Relaxed point defects in LuBiO4 (P2/c)

Each is one defect in a periodic cell, named by the atoms that it adds and removes. Nearby atoms may have rearranged, and its site needn't be the most stable one. Unless it was free, the lattice is the bulk crystal's, which may come from another functional.

Bi in place of one O atom (Bi17Lu16O63, charge +4, atomic moments summing to 0.9 μB), relaxed in r2SCAN:
96
Lattice="0 10.8295 0 -10.3644 5.4148 -0.2305 -0.6888 5.4148 10.7856" pbc="T T T"
O -9.324 10.577 0.021
O -6.402 13.768 -0.03
O -1.344 2.972 0.076
O -3.976 5.157 0.178
O -6.599 8.45 0.174
O -1.299 8.383 0.224
O -3.984 10.573 0.219
O -9.146 5.099 0.479
Bi -7.758 6.77 1.114
Lu -0.359 1.418 1.233
Bi -7.858 9.869 1.173
Bi -7.883 14.367 1.228
Bi -2.706 3.997 1.283
Lu -4.887 6.845 1.252
Bi -2.614 9.542 1.344
Lu -5.175 12.156 1.252
Lu -0.217 6.734 1.375
O -9.154 8.346 2.089
O -6.781 5.023 2.218
O -6.379 10.556 2.316
O -1.376 5.104 2.363
O -1.178 10.567 2.422
O -4.061 13.765 2.439
O -3.932 8.39 2.451
O -9.344 13.728 2.483
O -6.436 7.637 2.749
O -9.131 11.01 2.681
O -6.706 13.199 2.707
O -3.904 11.039 2.839
O -1.433 2.464 2.853
O -4.057 5.609 2.871
O -1.465 7.783 2.957
Lu -10.6 9.503 3.798
Lu -5.385 9.44 3.915
Lu -5.445 14.906 3.922
Bi -8.064 12.216 4.046
Bi -2.869 6.773 4.097
Bi -2.828 12.305 4.053
Bi -8.052 6.782 4.155
Lu -0.403 9.37 4.164
O -6.681 11.006 4.947
O -1.488 5.612 5.068
O -1.571 11.067 5.099
O -9.464 13.323 5.084
O -4.302 13.31 5.098
O -4.275 7.859 5.157
O -9.493 8.052 5.202
O -6.748 16.291 5.184
O -6.865 8.266 5.382
O -9.343 10.709 5.414
O -6.861 13.667 5.382
O -9.473 16.027 5.398
O -4.175 5.214 5.538
O -1.702 13.739 5.506
O -1.708 8.297 5.587
O -4.254 10.578 5.553
Bi -8.268 9.339 6.548
Bi -8.127 14.893 6.497
Lu -5.57 12.128 6.571
Lu -5.593 6.706 6.655
Lu -0.485 6.711 6.73
Bi -3.055 9.402 6.712
Bi -3.02 14.806 6.696
Lu -0.479 12.165 6.765
O -7.082 10.668 7.672
O -9.516 13.775 7.665
O -1.811 5.181 7.811
O -1.796 10.597 7.788
O -4.403 13.767 7.809
O -7.056 16.086 7.814
O -9.581 19.17 7.842
O -4.424 8.355 7.855
O -6.971 7.946 8.07
O -9.762 10.984 8.143
O -6.863 13.392 8.059
O -9.705 16.494 8.143
O -1.801 7.886 8.219
O -4.495 11.069 8.256
O -1.786 13.34 8.263
O -4.523 16.478 8.308
Bi -8.356 12.258 8.813
Bi -8.381 17.692 9.142
Bi -3.237 6.882 9.315
Lu -5.797 9.541 9.316
Bi -3.218 12.281 9.315
Lu -0.631 9.505 9.387
Lu -5.799 14.945 9.378
Lu -0.661 14.913 9.506
O -9.757 13.032 10.235
O -7.178 11.304 10.317
O -4.588 7.891 10.513
O -2.015 11.097 10.465
O -4.566 13.351 10.462
O -7.287 16.514 10.487
O -2.049 16.474 10.488
O -9.728 18.683 10.496

Bi in place of one O atom (Bi17Lu16O63, charge +6, atomic moments summing to 0.9 μB), loosely relaxed in r2SCAN:
96
Lattice="0 10.8295 0 -10.3644 5.4148 -0.2305 -0.6888 5.4148 10.7856" pbc="T T T"
O -9.313 10.56 0.008
O -6.357 13.79 0.026
O -1.317 2.962 0.062
O -3.913 5.165 0.17
O -1.27 8.378 0.205
O -3.97 10.571 0.238
O -6.567 8.431 0.257
O -9.116 5.229 0.737
Bi -7.728 6.789 1.069
Bi -7.845 9.892 1.174
Bi -7.866 14.366 1.249
Lu -0.401 1.377 1.252
Bi -2.694 3.952 1.288
Lu -4.854 6.802 1.254
Bi -2.631 9.472 1.33
Lu -5.162 12.157 1.262
Lu -0.22 6.725 1.355
O -9.075 8.13 2.056
O -6.843 5.123 2.212
O -1.354 5.09 2.321
O -6.391 10.572 2.343
O -1.255 10.554 2.418
O -4.08 13.774 2.449
O -3.99 8.387 2.474
O -9.345 13.685 2.459
O -6.524 7.609 2.73
O -9.128 10.957 2.684
O -6.702 13.234 2.733
O -1.466 2.48 2.836
O -4.051 5.606 2.888
O -1.506 7.794 2.905
O -3.957 11.057 2.878
Lu -5.421 14.912 3.938
Lu -0.297 4.112 4.031
Lu -5.361 9.509 3.953
Bi -8.073 12.224 4.037
Bi -2.895 6.813 4.1
Lu -0.414 9.367 4.13
Bi -2.834 12.297 4.057
Bi -7.985 6.843 4.22
O -1.518 5.627 5.043
O -6.713 11.024 4.984
O -9.502 8.023 5.098
O -1.557 11.062 5.075
O -9.482 13.313 5.07
O -4.279 13.338 5.128
O -4.297 7.887 5.174
O -6.707 16.338 5.158
O -9.41 16.059 5.308
O -6.863 8.303 5.42
O -9.383 10.681 5.418
O -6.867 13.699 5.395
O -1.683 13.745 5.5
O -4.196 5.229 5.561
O -1.719 8.298 5.559
O -4.241 10.61 5.572
Bi -8.15 14.895 6.509
Bi -8.272 9.378 6.573
Lu -5.565 12.152 6.589
Lu -5.573 6.721 6.696
Lu -0.509 6.7 6.717
Bi -3.064 9.387 6.71
Lu -0.497 12.147 6.732
Bi -3.04 14.785 6.678
O -7.072 10.683 7.698
O -9.533 13.753 7.652
O -1.831 5.174 7.78
O -1.798 10.59 7.765
O -4.413 13.775 7.832
O -7.046 16.094 7.795
O -9.608 19.133 7.754
O -4.428 8.359 7.873
O -6.99 7.969 8.099
O -9.762 10.947 8.142
O -6.868 13.409 8.087
O -9.692 16.462 8.101
O -1.809 7.884 8.198
O -1.809 13.323 8.218
O -4.51 11.072 8.267
O -4.528 16.489 8.336
Bi -8.352 12.233 8.764
Bi -8.39 17.671 9.122
Bi -3.214 6.871 9.326
Lu -5.77 9.526 9.339
Bi -3.217 12.264 9.311
Lu -0.654 9.5 9.366
Lu -0.715 14.872 9.425
Lu -5.77 14.95 9.378
O -7.211 11.303 10.345
O -9.675 12.982 10.257
O -1.956 11.113 10.418
O -4.559 7.887 10.537
O -4.535 13.353 10.494
O -2.013 16.449 10.457
O -7.292 16.508 10.489
O -9.7 18.744 10.458

Bi in place of one Lu atom (Bi17Lu15O64, charge +2), relaxed in r2SCAN:
96
Lattice="0 10.8295 0 -10.3644 5.4148 -0.2305 -0.6888 5.4148 10.7856" pbc="T T T"
O -6.546 8.335 -0.009
O -6.406 13.745 0.026
O -1.301 8.343 0.103
O -9.129 10.578 0.061
O -1.224 2.942 0.242
O -9.198 5.136 0.181
O -4.035 5.167 0.224
O -3.852 10.604 0.157
Lu -5.334 6.721 1.242
Bi -7.844 9.442 1.188
Lu -5.209 12.134 1.224
Bi -7.82 14.734 1.159
Bi -0.087 1.316 1.347
Bi -2.697 4.036 1.261
Lu -0.087 6.714 1.349
Bi -2.717 9.316 1.296
O -9.324 8.372 2.216
O -6.509 10.57 2.236
O -6.673 5.175 2.302
O -1.343 10.541 2.283
O -1.406 5.153 2.4
O -4.141 8.343 2.43
O -9.239 13.769 2.353
O -3.987 13.758 2.466
O -6.719 7.919 2.723
O -6.615 13.296 2.701
O -1.516 7.9 2.822
O -9.229 11.052 2.761
O -9.392 16.588 2.799
O -1.375 2.369 2.854
O -4.122 5.663 2.881
O -4.049 11.043 2.882
Lu -10.608 9.524 3.812
Bi -8.016 6.838 3.93
Lu -5.443 9.523 3.939
Bi -8.025 12.307 3.883
Lu -5.427 14.931 3.92
Bi -2.869 6.833 4.018
Bi -2.863 12.272 4.021
Lu -0.273 9.5 4.05
O -6.774 11.077 4.95
O -9.42 7.919 4.995
O -9.433 13.312 5.043
O -6.716 16.49 4.964
O -1.571 5.653 5.083
O -4.242 7.91 5.135
O -1.584 11.046 5.058
O -4.259 13.316 5.146
O -6.822 8.343 5.424
O -6.822 13.765 5.398
O -9.404 16.023 5.43
O -1.632 8.331 5.542
O -9.48 10.59 5.487
O -1.653 13.751 5.491
O -4.257 5.185 5.583
O -4.269 10.607 5.587
Lu -10.789 17.55 6.491
Lu -5.611 6.741 6.627
Bi -8.207 9.394 6.564
Lu -5.612 12.137 6.625
Bi -8.199 14.791 6.566
Bi -3.016 9.392 6.671
Bi -3.02 14.79 6.671
Lu -0.437 6.717 6.761
O -6.948 10.595 7.655
O -6.959 16.005 7.662
O -9.595 19.175 7.7
O -1.808 5.175 7.814
O -4.405 8.358 7.82
O -1.736 10.575 7.755
O -9.571 13.761 7.751
O -4.4 13.777 7.846
O -6.978 7.897 8.12
O -6.958 13.306 8.108
O -9.645 11.059 8.196
O -1.784 13.297 8.213
O -9.66 16.496 8.17
O -1.799 7.905 8.262
O -4.458 11.091 8.304
O -4.508 16.504 8.291
Bi -8.363 12.279 9.233
Bi -8.356 17.664 9.243
Lu -10.95 20.327 9.194
Bi -3.212 6.846 9.337
Lu -5.785 9.525 9.307
Lu -5.792 14.934 9.326
Lu -0.616 9.524 9.434
Bi -3.202 12.311 9.374
O -7.196 11.03 10.371
O -9.838 13.217 10.407
O -7.109 16.481 10.371
O -1.834 16.581 10.45
O -9.711 18.741 10.429
O -4.511 7.935 10.53
O -2.012 11.036 10.493
O -4.608 13.307 10.554

Bi in place of one Lu atom (Bi17Lu15O64, charge +1, atomic moments summing to 0.9 μB), loosely relaxed in r2SCAN:
96
Lattice="0 10.8295 0 -10.3644 5.4148 -0.2305 -0.6888 5.4148 10.7856" pbc="T T T"
O -6.524 8.34 0.001
O -6.413 13.74 0.02
O -1.3 8.337 0.108
O -9.129 10.587 0.061
O -1.246 2.956 0.217
O -9.178 5.124 0.162
O -4.032 5.17 0.221
O -3.868 10.602 0.162
Lu -5.328 6.724 1.244
Bi -7.847 9.437 1.185
Lu -5.215 12.135 1.223
Bi -7.823 14.741 1.157
Bi -0.088 1.315 1.347
Bi -2.694 4.032 1.263
Lu -0.088 6.716 1.349
Bi -2.713 9.325 1.298
O -9.3 8.388 2.247
O -6.516 10.574 2.239
O -6.66 5.174 2.3
O -1.363 10.529 2.306
O -1.408 5.162 2.401
O -4.132 8.339 2.436
O -9.236 13.761 2.354
O -4.007 13.763 2.457
O -6.702 7.91 2.727
O -6.615 13.298 2.701
O -1.506 7.892 2.828
O -9.234 11.056 2.762
O -9.37 16.561 2.818
O -1.4 2.399 2.871
O -4.118 5.659 2.881
O -4.059 11.049 2.885
Lu -10.608 9.523 3.813
Bi -8.018 6.835 3.921
Lu -5.443 9.521 3.935
Bi -8.027 12.307 3.877
Lu -5.428 14.932 3.92
Bi -2.864 6.831 4.013
Bi -2.859 12.275 4.015
Lu -0.271 9.499 4.052
O -9.416 7.916 5.007
O -6.775 11.079 4.95
O -9.431 13.311 5.043
O -6.718 16.487 4.97
O -1.567 5.654 5.085
O -4.238 7.906 5.138
O -1.59 11.046 5.069
O -4.254 13.318 5.15
O -6.818 8.346 5.423
O -6.821 13.765 5.396
O -9.41 16.02 5.438
O -1.631 8.332 5.539
O -9.474 10.592 5.483
O -1.644 13.756 5.507
O -4.25 5.187 5.578
O -4.274 10.604 5.588
Lu -10.79 17.551 6.493
Lu -5.611 6.736 6.627
Bi -8.209 9.392 6.565
Lu -5.612 12.138 6.624
Bi -8.201 14.791 6.565
Bi -3.014 9.392 6.672
Bi -3.018 14.791 6.672
Lu -0.435 6.718 6.759
O -6.943 10.593 7.653
O -9.579 13.767 7.739
O -6.965 16.006 7.668
O -9.595 19.176 7.704
O -1.8 5.174 7.803
O -4.409 8.36 7.82
O -1.74 10.578 7.759
O -4.4 13.776 7.847
O -6.982 7.894 8.115
O -6.963 13.309 8.102
O -1.804 7.904 8.247
O -9.639 11.059 8.186
O -1.786 13.297 8.213
O -9.663 16.497 8.17
O -4.457 11.09 8.301
O -4.505 16.5 8.283
Bi -8.367 12.282 9.239
Bi -8.361 17.664 9.248
Lu -10.952 20.329 9.194
Bi -3.21 6.842 9.343
Lu -5.786 9.523 9.309
Lu -5.791 14.935 9.325
Lu -0.616 9.524 9.432
Bi -3.2 12.31 9.377
O -7.183 11.037 10.366
O -9.814 13.248 10.389
O -7.113 16.476 10.37
O -1.862 16.55 10.433
O -9.723 18.73 10.423
O -4.53 7.925 10.523
O -2.012 11.038 10.493
O -4.606 13.309 10.553
